Relaxed surfaces of Pr4Th6H6Se15 (P63/m)

Miller indices refer to the conventional cell with roughly a = 19.6 Å, c = 4.2 Å. A slab's termination, or an adsorbate's site, needn't be the most stable one. Unless it was free, the lattice is the bulk crystal's, which may come from another functional.

A (10-10) slab (12 H, 8 Pr, 30 Se and 12 Th atoms), relaxed in r2SCAN:
62
Lattice="4.1743 0 0 0 19.5289 0 0 0 32.9371" pbc="T T F"
Se 3.131 6.383 7.587
Se 3.131 2.915 8.558
Th 1.044 5.259 9.044
Se 3.131 18.553 9.259
Pr 1.044 1.338 9.894
Se 3.131 14.852 9.955
Se 1.044 8.125 10.258
Se 3.131 11.183 10.415
Th 1.044 16.941 10.594
H 1.044 3.483 10.786
Th 1.044 12.927 11.308
Se 3.131 5.445 11.433
H 1.044 19.039 11.467
Th 3.131 8.491 12.149
H 1.044 15.199 12.085
Se 3.131 1.759 12.264
Se 3.131 17.338 12.895
Th 1.044 4.008 13
Se 1.044 10.585 13.319
Se 3.131 13.531 13.471
Pr 1.044 0.01 13.722
Se 1.044 6.945 13.913
Pr 1.044 15.551 14.419
H 1.044 2.186 14.471
H 3.131 9.011 14.636
Se 3.131 4.184 15.168
H 1.044 17.792 15.246
Th 3.131 11.163 15.398
Se 3.131 0.374 16.03
Pr 3.131 7.136 16.102
Se 1.044 13.132 16.355
Se 3.131 16.161 16.582
Pr 1.044 2.628 16.835
Se 1.044 9.391 16.907
Th 1.044 18.13 17.539
H 3.131 11.501 17.691
Se 1.044 5.58 17.769
H 1.044 0.754 18.301
H 3.131 7.579 18.466
Pr 3.131 13.742 18.519
Se 3.131 2.82 19.024
Pr 3.131 9.754 19.216
Se 1.044 15.762 19.466
Se 3.131 18.709 19.618
Th 3.131 5.757 19.938
Se 1.044 11.955 20.042
Se 1.044 8.005 20.673
Th 1.044 1.274 20.788
H 3.131 14.095 20.852
Se 1.044 4.319 21.504
H 3.131 10.254 21.47
Th 3.131 16.366 21.629
H 3.131 6.281 22.151
Th 3.131 12.352 22.343
Se 1.044 18.11 22.522
Se 3.131 1.64 22.679
Pr 3.131 8.427 23.043
Se 1.044 14.442 22.982
Se 1.044 10.74 23.678
Th 3.131 4.505 23.893
Se 1.044 6.849 24.379
Se 1.044 3.382 25.35

A (12-31) slab (36 H, 24 Pr, 90 Se and 36 Th atoms), relaxed in r2SCAN:
186
Lattice="19.97 0 0 -7.8037 19.7529 0 0 0 27.2664" pbc="T T F"
Se -1.519 3.873 7.778
H -0.089 15.123 7.866
Se 7.59 18.467 7.963
Se 1.28 11.681 8.437
Se -2.646 12.706 8.393
Se 13.885 1.99 8.466
Pr 6.182 13.303 8.723
Se 9.705 2.558 8.773
Se 2.308 4.824 8.768
Se 8.346 11.428 8.794
H 3.953 12.682 8.936
Pr 1.879 14.435 8.929
H 12.413 12.203 9.04
Se 5.919 3.48 9.071
Th -0.183 6.042 9.156
Th -1.89 15.329 9.248
H 10.345 5.305 9.348
Se 8.336 15.048 9.251
Th 16.437 2.997 9.526
Se 4.602 15.973 9.62
H 6.558 6.185 9.679
Pr 14.73 12.22 9.674
H -0.178 14.004 9.737
Se 2.207 8.173 9.788
Pr 12.117 3.923 9.867
Th 5.673 19.072 9.95
Se 16.848 5.894 10.044
Th 10.423 13.041 9.963
Th 9.362 17.714 9.994
Th 8.321 4.833 10.148
Se -1.343 8.93 10.066
Se -4.803 15.032 10.126
Se 0.656 17.046 10.087
Se -2.95 18.044 10.106
Th 4.376 5.923 10.402
Se 13.336 7.106 10.419
H 14.195 9.995 10.43
Th 3.228 10.835 10.406
Se 11.648 15.684 10.397
Pr 9.358 0.331 10.557
Pr -0.679 11.859 10.643
H 7.138 17.457 10.647
H 3.379 18.549 10.608
Se 11.688 19.22 10.637
Se 9.416 8.037 10.829
Th 5.293 1.375 10.925
Se 5.514 8.966 10.916
H 10.311 11.034 10.995
Se 15.835 0.412 11.222
Th 15.888 8.387 11.205
H 1.161 10.494 11.242
H -0.681 19.546 11.223
Se 5.698 12.602 11.391
Th -5.894 17.529 11.367
Se 18.371 2.693 11.545
Se 11.915 1.456 11.567
Pr 11.936 9.436 11.581
Se 14.634 3.775 11.836
Pr 7.987 10.448 11.758
Se 2.054 13.536 11.751
Se 2.664 0.465 11.892
Se 0.05 5.71 11.878
Se -3.508 11.398 11.868
Pr 6.713 15.53 11.887
Se 7.902 2.528 11.968
Se -1.711 14.636 12.007
Se 12.767 12.56 12.127
Pr 2.888 16.602 12.147
Se 4.173 3.58 12.211
Se 10.62 4.83 12.285
Th 0.727 8.453 12.419
H 15.496 6.615 12.505
Se 9.06 13.428 12.457
Th -1.082 17.596 12.51
Se 6.84 5.89 12.576
H 13.588 15.54 12.59
H 4.543 15.027 12.676
Th 17.279 4.987 12.921
Se 3.14 6.761 12.921
H 11.515 7.666 12.912
H 0.695 16.153 12.95
Se 9.177 17.075 12.85
Pr -4.595 14.078 13.059
Se 5.438 18.081 13.089
Pr 13.279 6.113 13.244
H 7.583 8.631 13.214
Th 18.128 0.245 13.337
Th 11.457 15.08 13.34
Se 3.148 10.324 13.361
Se -2.193 8.066 13.485
Se 1.502 19.058 13.508
Th 14.117 1.285 13.648
Th 9.343 7.151 13.618
Se -3.924 17.02 13.592
Se -0.39 11.168 13.675
Se 5.683 0.37 13.781
Se 14.154 9.131 13.759
Th 5.332 8.19 13.93
Th 4.199 13.108 13.927
Se 12.509 17.865 13.906
Pr 10.181 2.322 14.022
H 8.073 19.557 14.053
Se 10.218 10.108 14.177
Pr 0.282 14.111 14.207
Se 0.35 1.675 14.345
Th 6.181 3.449 14.345
H 14.962 12.036 14.317
H 11.945 0.77 14.354
Se 6.48 11.114 14.416
H 11.114 13.161 14.591
Se 16.62 2.546 14.691
H 2.069 12.648 14.676
H 7.964 1.82 14.762
Th -3.232 10.592 14.757
Se 6.597 14.761 14.81
Th -5.04 19.736 14.847
Se 12.84 3.606 14.982
Se -0.683 4.856 15.055
Pr 12.769 11.587 15.119
Se 2.89 15.628 15.14
Se 15.558 5.908 15.298
Se -2.603 13.553 15.259
Se 3.44 2.725 15.388
Se 8.826 4.661 15.431
Se 0.826 7.971 15.374
Pr 8.943 12.658 15.379
Se -0.806 16.791 15.398
Se 13.603 14.652 15.515
Pr 7.669 17.741 15.508
Se 5.089 5.742 15.721
Se 11.545 6.98 15.699
Pr 3.72 18.753 15.685
Th 1.58 10.66 15.9
Se 9.958 15.587 15.876
Se 7.625 8.024 16.044
H 16.338 8.642 16.043
H -5.474 17.695 16.024
Th 7.572 0.048 16.061
Th -1.803 7.061 16.342
H 5.345 17.154 16.272
Se 14.044 0.399 16.437
Se 10.143 19.223 16.35
Se 3.969 8.969 16.629
H 8.519 10.732 16.62
Pr -3.635 16.33 16.623
Pr 14.102 8.104 16.709
H 12.277 9.64 16.658
Se 10.124 1.33 16.847
H 1.461 18.194 16.837
Th -0.886 2.513 16.865
Se 4.009 12.504 16.87
Th 12.428 17.354 16.861
Th 15.139 3.603 17.119
Se 0.49 13.157 17.14
Se 6.612 2.542 17.222
Se -1.364 10.144 17.161
Se 15 11.142 17.179
Se -2.971 19.259 17.2
Th 9.983 9.117 17.317
Th 6.294 10.475 17.273
Th 5.234 15.148 17.304
Pr 11.343 4.513 17.399
Se 1.283 0.263 17.478
H -4.136 14.184 17.529
H 16.903 2.25 17.587
Se 11.055 12.216 17.647
Pr 0.927 15.969 17.592
Th 7.024 5.439 17.74
H 13.115 3.13 17.918
Th -2.423 12.86 18.018
Se 7.32 13.14 18.015
Th 3.673 2.394 18.111
Se 17.541 4.956 18.196
H 3.243 15.985 18.227
Pr 13.777 13.753 18.338
H 11.703 15.507 18.331
Se 1.182 3.611 18.498
Se 13.755 5.878 18.493
Pr 9.474 14.886 18.544
Se 7.31 16.76 18.472
Se 9.575 6.446 18.801
Se -5.594 16.508 18.829
Se -1.668 15.483 18.874
Se 8.066 9.722 19.304
H -4.224 13.065 19.4
Se 5.009 4.563 19.489

A (12-31) slab (36 H, 24 Pr, 90 Se and 36 Th atoms), relaxed in r2SCAN:
186
Lattice="19.97 0 0 -7.8037 19.7529 0 0 0 26.618" pbc="T T F"
Se 17.409 1.869 7.392
Se 6.712 16.242 7.608
Se -3.568 10.647 8.036
Se 0.472 9.559 8.084
Se 5.024 19.365 8.061
Se 8.836 0.468 8.4
Pr 5.348 11.157 8.408
Se 1.419 2.691 8.491
Se 7.498 9.284 8.473
Se 5.055 1.391 8.734
H 13.521 2.319 8.691
H 11.543 10.077 8.734
H 3.082 10.608 8.672
Pr 1.207 12.238 8.719
Th -1.102 3.863 8.845
Se 7.469 12.914 8.928
H 9.538 3.21 8.985
Th -2.971 13.24 9.042
Th 15.266 1.011 9.073
H -1.08 11.957 9.133
Se 3.749 13.808 9.29
H 5.727 4.066 9.353
Pr 13.831 10.071 9.374
Pr 11.405 1.852 9.459
Se 1.346 6.039 9.477
Th 9.548 10.922 9.642
Se -0.264 14.83 9.61
Th 4.783 16.933 9.598
Th 8.471 15.615 9.653
Th 7.523 2.72 9.803
Se 15.969 3.857 9.775
Se -2.207 6.848 9.763
Se 14.219 12.907 9.831
Se -3.861 15.935 9.774
Th 3.541 3.798 10.085
Se 12.476 5.051 10.146
H 13.315 7.91 10.142
Th 2.394 8.648 10.096
Se 10.764 13.578 10.072
Pr 0.699 18.017 10.167
Pr -1.536 9.723 10.261
H 6.273 15.31 10.317
H 2.468 16.399 10.261
Se 10.814 17.123 10.297
Se 8.565 5.942 10.517
Se 4.668 6.827 10.6
Th -3.371 19.069 10.588
H 9.441 8.938 10.691
H -1.548 17.419 10.841
Se 7.115 18.073 10.848
Th 15.004 6.287 10.925
H 0.307 8.381 10.905
Se 17.362 0.615 11.101
Se 4.839 10.469 11.075
Th 13.156 15.456 11.066
Se 3.235 19.103 11.217
Pr 11.066 7.341 11.293
Se 1.184 11.391 11.442
Pr 7.126 8.321 11.459
Se 7.04 0.419 11.619
Se 13.715 1.663 11.583
Se -0.826 3.597 11.58
Se 15.598 9.321 11.564
Pr 5.856 13.412 11.566
Se -6.007 18.117 11.567
Se -2.583 12.506 11.685
Se 11.899 10.465 11.823
Pr 2.018 14.496 11.796
Se 3.311 1.477 11.892
Se 9.78 2.732 11.917
Th -0.145 6.32 12.097
Se 8.188 11.321 12.134
Se 5.985 3.777 12.24
H 14.607 4.516 12.221
Th -1.943 15.509 12.164
H 3.664 12.908 12.343
H 12.695 13.446 12.282
Se 8.3 14.987 12.517
Th 16.382 2.849 12.568
Se 2.289 4.633 12.621
H 10.652 5.579 12.619
H -0.185 14.034 12.566
Pr 14.479 11.976 12.743
Se 4.554 15.945 12.754
H 6.727 6.508 12.92
Pr 12.39 4 12.951
Se 2.301 8.185 13.037
Th 10.555 12.991 13.008
Th 9.419 17.96 12.954
Se 0.623 16.923 13.121
Se 16.9 5.968 13.194
Th 8.499 5.033 13.308
Se -1.266 9.067 13.34
Se -4.793 14.904 13.278
Th 5.413 18.938 13.311
Se -2.988 18.003 13.424
Se 13.288 7.048 13.497
Th 3.356 10.98 13.61
Se 11.61 15.786 13.581
Pr 9.325 0.218 13.667
Th 4.492 6.01 13.664
H 7.184 17.463 13.698
Se 9.358 8.026 13.864
Pr -0.568 11.994 13.875
Th 5.334 1.369 14.05
H 3.259 18.392 13.999
Se 11.623 19.338 13.997
Se 5.612 8.984 14.101
H 14.097 9.937 14.052
H 1.216 10.525 14.336
H 10.247 11.063 14.275
Se 15.73 0.44 14.378
H -0.696 19.455 14.397
Th 15.855 8.462 14.454
Se 5.724 12.65 14.484
Th -5.914 17.651 14.521
Se 11.935 1.486 14.701
Se 18.405 2.741 14.726
Pr 11.893 9.475 14.822
Se 2.012 13.506 14.795
Se -3.476 11.465 14.933
Se 2.571 0.621 15.038
Se 8 2.555 15.035
Se 14.675 3.799 14.999
Se -0.051 5.854 15.051
Pr 8.055 10.559 15.052
Se -1.687 14.65 15.054
Se 12.727 12.58 15.176
Pr 6.786 15.649 15.159
Pr 2.846 16.629 15.325
Se 10.676 4.868 15.401
Se 4.353 3.603 15.517
Se 9.072 13.502 15.543
Th 0.756 8.515 15.552
H 13.604 15.59 15.713
Th -1.093 17.684 15.693
Se 6.796 5.898 15.77
H 15.459 6.552 15.777
H 4.47 15.032 15.927
Th 17.282 4.901 16.03
Se 9.243 17.143 16.018
Se 5.346 18.029 16.101
Se 3.098 6.847 16.321
H 7.638 8.661 16.302
H 11.443 7.572 16.357
Pr -4.523 14.247 16.357
Th 18.174 0.42 16.533
Pr 13.213 5.954 16.451
Se 3.147 10.393 16.546
Th 11.517 15.322 16.522
H 0.596 16.061 16.476
Se 1.435 18.92 16.472
Se 5.746 0.361 16.843
Th 14.192 1.498 16.815
Se -2.198 8.036 16.844
Se -0.307 11.064 16.787
Se -3.852 17.122 16.855
Th 9.129 7.038 17.02
Th 5.441 8.356 16.965
Se 14.176 9.141 17.008
Th 4.363 13.049 16.976
Se 12.566 17.932 17.141
Pr 10.31 2.366 17.159
Pr 0.081 13.9 17.244
H 15.988 0.152 17.265
Se 10.163 10.163 17.328
Th 6.449 3.207 17.545
H 14.992 12.014 17.485
H 12.178 1.007 17.633
Th -3.087 10.731 17.576
Se 6.442 11.057 17.69
Th 2.847 0.355 17.773
H 8.194 1.899 17.927
Se 16.66 2.827 17.884
Pr 12.705 11.733 17.9
H 10.829 13.363 17.946
H 2.368 13.894 17.884
Se 0.326 1.527 18.127
Se 6.413 14.686 18.145
Se 12.879 3.75 18.218
Pr 8.563 12.814 18.21
Se 13.44 14.412 18.534
Se 8.887 4.605 18.557
Se -2.491 13.324 18.582
Se 7.2 7.729 19.01
Se 4.306 2.349 19.226

A (20-21) slab (36 H, 24 Pr, 90 Se and 36 Th atoms), relaxed in r2SCAN:
186
Lattice="19.5289 0 0 9.7644 18.8608 0 0 0 26.9559" pbc="T T F"
H 12.044 7.729 7.736
Se 16.688 8.981 7.742
H 21.953 12.02 7.832
Se 28.278 17.169 7.898
Se 24.588 18.765 7.922
Se 20.443 8.108 8.12
Se 8.723 3.411 8.235
Se 4.438 4.007 8.292
Pr 23.67 13.608 8.277
Se 13.905 17.506 8.328
Se 16.323 1.693 8.387
Se 16.616 5.711 8.537
Se 12.745 2.717 8.557
Th 14.259 7.713 8.612
Pr 9.978 8.554 8.607
Se 6.414 11.896 8.714
H 5.381 6.68 8.812
H 9.233 6.323 8.894
Se 17.753 16.903 8.896
Se 21.954 16.086 9.149
Th 11.162 16.741 9.095
H 13.394 5.613 9.216
Th 22.657 6.468 9.205
Pr 16.684 11.431 9.197
Se 10.161 11.398 9.265
Se 13.822 10.508 9.403
Th 20.96 10.665 9.391
Se 25.602 15.383 9.394
Th 4.261 1.309 9.529
H 18.726 10.02 9.533
H 10.618 14.38 9.55
Th 7.008 5.291 9.558
Pr 8.402 0.806 9.741
Pr 11.013 4.709 9.792
H 6.134 0.078 9.892
Th 12.58 0.087 9.941
Se 1.516 0.637 9.886
Se 15.241 13.888 9.97
Th 14.955 3.929 10.064
Se 23.298 9.083 10.129
Th 26.4 18.119 10.144
H 20.11 18.311 10.117
Th 8.295 13.571 10.2
Th 18.227 7.828 10.26
Se 19.158 13.008 10.388
Se 7.627 8.479 10.485
H 24.057 17.604 10.626
Pr 12.414 12.918 10.679
Se 11.604 7.878 10.805
Se 22.878 12.582 10.778
Th 15.561 16.725 10.775
Se 6.457 2.767 11.026
Se 15.244 7.288 11.145
Pr 19.572 16.137 11.08
Se 20.76 6.179 11.226
Se 10.599 2.109 11.311
H 8.006 11.58 11.283
Se 9.087 16.365 11.276
Pr 5.786 10.786 11.527
H 17.355 15.431 11.536
Se 12.617 15.922 11.512
Se 14.52 1.376 11.624
Se 4.913 5.882 11.653
H 11.93 10.853 11.693
Pr 23.574 15.531 11.678
Se 18.298 1.007 11.751
Se 16.686 10.32 11.783
Se 8.883 5.27 11.93
H 21.275 14.718 11.947
Se 20.266 9.736 12.015
Pr 9.739 10.198 12.04
Se 4.234 0.218 12.201
Se 12.932 4.611 12.254
Th 13.745 9.586 12.296
Se 16.666 3.97 12.381
Se 25.95 13.672 12.506
Se 17.73 18.395 12.478
H 5.362 8.639 12.59
Pr 16.876 13.332 12.591
Th 10.991 18.393 12.688
Se 10.154 13.167 12.835
Se 21.753 17.796 12.793
H 9.305 8.088 12.942
Th 22.564 7.922 13.019
Th 20.872 12.685 12.958
Se 25.639 17.266 13.129
Th 4.324 3.177 13.208
Se 17.944 7.086 13.164
H 13.34 7.466 13.205
H 18.714 11.923 13.245
Se 13.951 12.398 13.218
Th 7.147 7.332 13.257
Pr 8.408 2.555 13.381
Pr 11.121 6.683 13.574
Th 12.382 1.907 13.699
Th 15.205 6.061 13.748
Se 15.343 15.701 13.738
H 10.58 16.176 13.711
H 6.189 1.772 13.751
Se 1.585 2.152 13.792
Se 23.184 10.833 13.827
Th 16.494 1.317 13.937
H 10.223 1.15 14.014
Th 8.422 15.414 13.998
Se 19.139 14.932 14.121
Se 7.54 10.303 14.163
Th 18.302 9.707 14.268
H 14.167 0.599 14.366
Se 22.872 14.427 14.45
Pr 12.418 14.768 14.364
Se 11.563 9.704 14.478
Se 2.863 5.268 14.575
Se 6.597 4.627 14.702
Th 15.548 18.514 14.66
Se 15.294 9.02 14.755
Pr 19.555 17.901 14.916
Se 28.556 18.364 14.941
Se 10.646 3.968 15.026
H 8.019 13.381 15.009
Se 20.76 8.232 15.205
Se 12.607 17.78 15.172
Se 14.616 3.356 15.303
Se 5.009 7.862 15.332
Pr 25.248 12.568 15.278
H 17.363 17.246 15.263
Se 16.676 12.177 15.444
H 11.938 12.668 15.42
Pr 23.507 17.313 15.429
Se 8.93 7.13 15.645
Se 18.297 3.059 15.73
Se 20.206 11.734 15.68
H 21.287 16.519 15.673
Se 4.284 1.95 15.811
Se 13.072 6.471 15.929
Pr 9.722 11.962 15.876
Se 7.925 1.36 16.151
Th 13.732 11.374 16.181
Se 25.944 15.517 16.178
H 24.765 10.496 16.33
Pr 16.879 15.181 16.277
Se 11.902 0.759 16.471
Se 10.135 15.091 16.568
Th 1.302 1.411 16.696
Se 15.76 0.155 16.827
H 9.184 9.788 16.839
Th 22.422 9.981 16.811
Th 20.999 14.528 16.756
Th 4.574 5.31 16.892
Th 6.949 9.151 17.014
Se 14.052 14.211 16.986
Se 18.013 8.602 17.07
H 13.394 9.16 17.064
Pr 8.516 4.529 17.164
Pr 11.127 8.433 17.215
Th 12.521 3.947 17.398
Th 15.268 7.929 17.427
H 18.676 13.719 17.406
H 10.568 18.08 17.423
Se 23.22 12.716 17.562
Th 27.862 17.435 17.565
Se 15.471 17.592 17.553
H 6.135 3.626 17.74
Se 19.132 16.702 17.69
Th 16.401 2.771 17.751
Se 7.339 12.013 17.807
Pr 12.609 16.669 17.759
Th 18.132 11.358 17.861
H 14.148 2.558 18.143
H 10.296 2.915 18.062
Se 11.54 11.196 18.06
Se 22.879 16.203 18.242
Pr 9.551 0.685 18.348
Th 5.27 1.525 18.343
Se 2.913 3.527 18.418
Se 6.784 6.522 18.399
Se 22.735 7.546 18.569
Se 15.388 10.593 18.628
Se 15.091 5.231 18.663
Se 10.806 5.827 18.721
Pr 25.152 14.491 18.679
Se 18.614 1.13 18.836
Se 24.234 9.335 19.034
Se 20.544 10.93 19.058
H 26.869 16.08 19.124
Se 2.841 0.258 19.214
H 7.485 1.509 19.22

A (21-31) slab (36 H, 24 Pr, 90 Se and 36 Th atoms), relaxed in r2SCAN with the first 79 atoms held:
186
Lattice="19.97 0 0 7.8037 19.7529 0 0 0 28.1864" pbc="T T F"
H 15.432 14.572 11.815
Pr 17.571 15.453 11.817
Se 8.384 11.576 11.863
Th 3.58 1.129 11.982
Se 22.121 8.756 12.009
Se 21.321 12.295 12.167
Se 8.722 19.47 12.17
H 8.027 6.525 12.329
Th 12.393 8.382 12.299
Se 15.238 9.558 12.3
Th 5.927 5.539 12.4
Se 13.887 0.378 12.516
Th 6.182 13.74 12.501
H 8.316 14.611 12.508
Se 15.373 17.57 12.484
Se 11.996 3.438 12.69
Se 1.712 3.119 12.808
H 19.278 14.343 12.914
Pr 21.486 15.285 12.896
Se 19.673 6.038 13.038
Se 5.898 8.63 13.02
Se 12.122 11.303 12.962
Pr 15.019 12.503 12.961
Pr 7.53 0.928 13.09
Se 18.815 9.473 13.244
H 13.202 19.681 13.161
Se 26.311 16.606 13.304
H 11.954 6.398 13.386
Se 17.65 0.289 13.509
Pr 9.822 5.399 13.457
Se 19.258 17.45 13.527
H 5.878 11.737 13.633
Pr 10.137 13.577 13.586
Se 13.034 14.777 13.585
Se 15.641 3.208 13.739
Pr 23.64 10.794 13.651
Se 5.357 2.889 13.857
Se 3.466 5.949 14.031
H 16.841 11.469 14.039
Th 18.974 12.339 14.047
Th 11.426 0.787 14.147
Se 9.784 8.51 14.063
Se 9.919 16.522 14.247
Th 12.763 17.698 14.248
H 17.129 19.554 14.218
Se 16.434 6.61 14.377
Se 23.805 13.785 14.38
Se 23.005 17.324 14.538
Th 13.772 5.198 14.565
Pr 7.586 10.626 14.73
H 9.724 11.508 14.732
Se 16.772 14.503 14.684
Th 21.034 7.83 14.789
H 23.33 8.762 14.8
Th 7.92 18.852 14.836
Se 3.094 0.166 14.935
Se 9.244 2.699 14.942
Se 7.236 5.737 15.1
Se 13.386 8.27 15.107
Th 16.364 9.337 15.206
H 20.924 19.427 15.242
Th 15.416 0.606 15.253
H 14.559 16.681 15.31
Pr 16.698 17.562 15.312
Se 7.512 13.685 15.358
Th 2.708 3.238 15.478
Se 21.249 10.865 15.504
Se 20.016 1.826 15.665
Se 20.448 14.404 15.662
H 7.155 8.634 15.824
Th 11.521 10.491 15.794
Se 14.365 11.666 15.795
Th 5.054 7.648 15.895
Se 13.014 2.487 16.011
Th 25.28 15.849 15.996
H 7.443 16.719 16.003
Se 14.5 19.679 15.979
Se 11.123 5.547 16.185
Se 20.809 5.228 16.303
H 5.888 3.692 7.067
Se 8.807 1.491 8.08
Se 22.306 10.154 8.683
Th 6.779 3.435 8.95
H 8.793 4.296 8.905
Se 12.962 1.966 9.185
Se 22.801 18.546 9.299
H 20.228 11.974 9.495
H 15.011 16.72 9.53
Pr 22.283 12.941 9.62
Se 6.605 6.522 9.693
Se 19.908 7.131 9.72
Pr 16.115 18.902 9.678
Se 26.584 16.962 9.909
Pr 10.482 3.208 9.952
H 6.75 9.449 10.033
Se 13.81 12.824 9.984
Se 16.958 4.539 10.234
Pr 4.589 8.839 10.178
Se 20.15 15.512 10.203
Pr 11.165 11.791 10.326
H 17.936 17.526 10.303
Se 6.065 0.834 10.383
Se 4.14 3.81 10.461
H 17.874 8.992 10.501
Th 19.924 10.001 10.486
Se 10.646 14.559 10.622
Th 20.362 18.416 10.609
Se 10.636 6.544 10.763
H 10.849 9.535 10.84
Se 4.757 11.726 10.927
Th 13.531 15.521 10.857
Th 14.62 3.248 11.112
Se 23.862 15.101 11.065
H 4.077 6.683 11.241
Pr 8.387 8.441 11.197
Se 10.142 0.569 11.445
Th 21.896 5.797 11.362
Se 17.616 12.513 11.436
Se 11.766 17.829 11.362
Th 8.82 16.742 11.496
Th 17.284 7.059 11.599
Se 8.07 3.621 11.727
Se 14.238 6.171 11.654
Th 24.194 17.967 11.669
H 21.93 17.336 11.799
Se 11.279 13.428 16.4
Pr 14.211 14.629 16.412
Pr 20.657 17.388 16.359
Se 5.094 10.684 16.516
H 4.543 2.081 16.586
Se 18.768 8.068 16.592
Se 25.533 18.718 16.691
Pr 6.659 3.173 16.762
Se 17.875 11.432 16.828
H 18.524 16.332 16.778
Pr 8.974 7.411 16.856
H 11.13 8.387 16.97
Se 12.135 16.877 17.014
Se 18.329 19.512 16.966
Pr 22.679 13.132 17.061
H 24.898 13.776 17.169
Pr 9.199 15.791 17.201
Se 14.921 5.251 17.274
Se 4.48 5.184 17.465
Se 22.552 8.163 17.467
Se 8.995 10.503 17.476
H 15.95 13.499 17.495
Se 16.722 1.986 17.627
Th 4.067 0.206 17.74
Th 10.503 3.144 17.656
Th 18.118 14.175 17.722
H 8.555 1.932 17.859
Th 13.026 7.221 17.94
Se 9.114 18.772 17.921
Se 21.746 19.611 17.9
H 8.945 13.593 17.992
Se 22.962 16.129 18.006
Se 15.596 8.691 18.112
Pr 6.865 12.727 18.072
Th 20.229 9.816 18.216
Se 15.876 16.485 18.204
Th 19.626 1.573 18.404
Se 2.446 2.493 18.455
Se 8.427 4.99 18.474
Pr 15.761 19.526 18.538
Th 15.325 11.513 18.551
Se 6.67 15.55 18.628
Se 12.436 10.25 18.746
H 12.048 2.079 18.833
Th 14.179 2.751 18.824
Th 21.657 5.614 18.87
Se 20.568 12.638 18.996
Th 10.594 12.637 19.08
H 13.462 18.587 19.054
Th 24.132 19.002 19.147
Se 5.981 1.699 19.3
Se 13.467 13.641 19.281
H 18.344 0.112 19.581
Se 12.197 4.896 19.55
Pr 12.959 16.376 19.65
H 8.479 12.413 19.8
Se 19.559 3.98 19.856
Se 17.098 13.017 20.096
Se 10.347 15.329 20.072
Se 20.465 7.877 20.219
Se 15.297 1.163 20.927
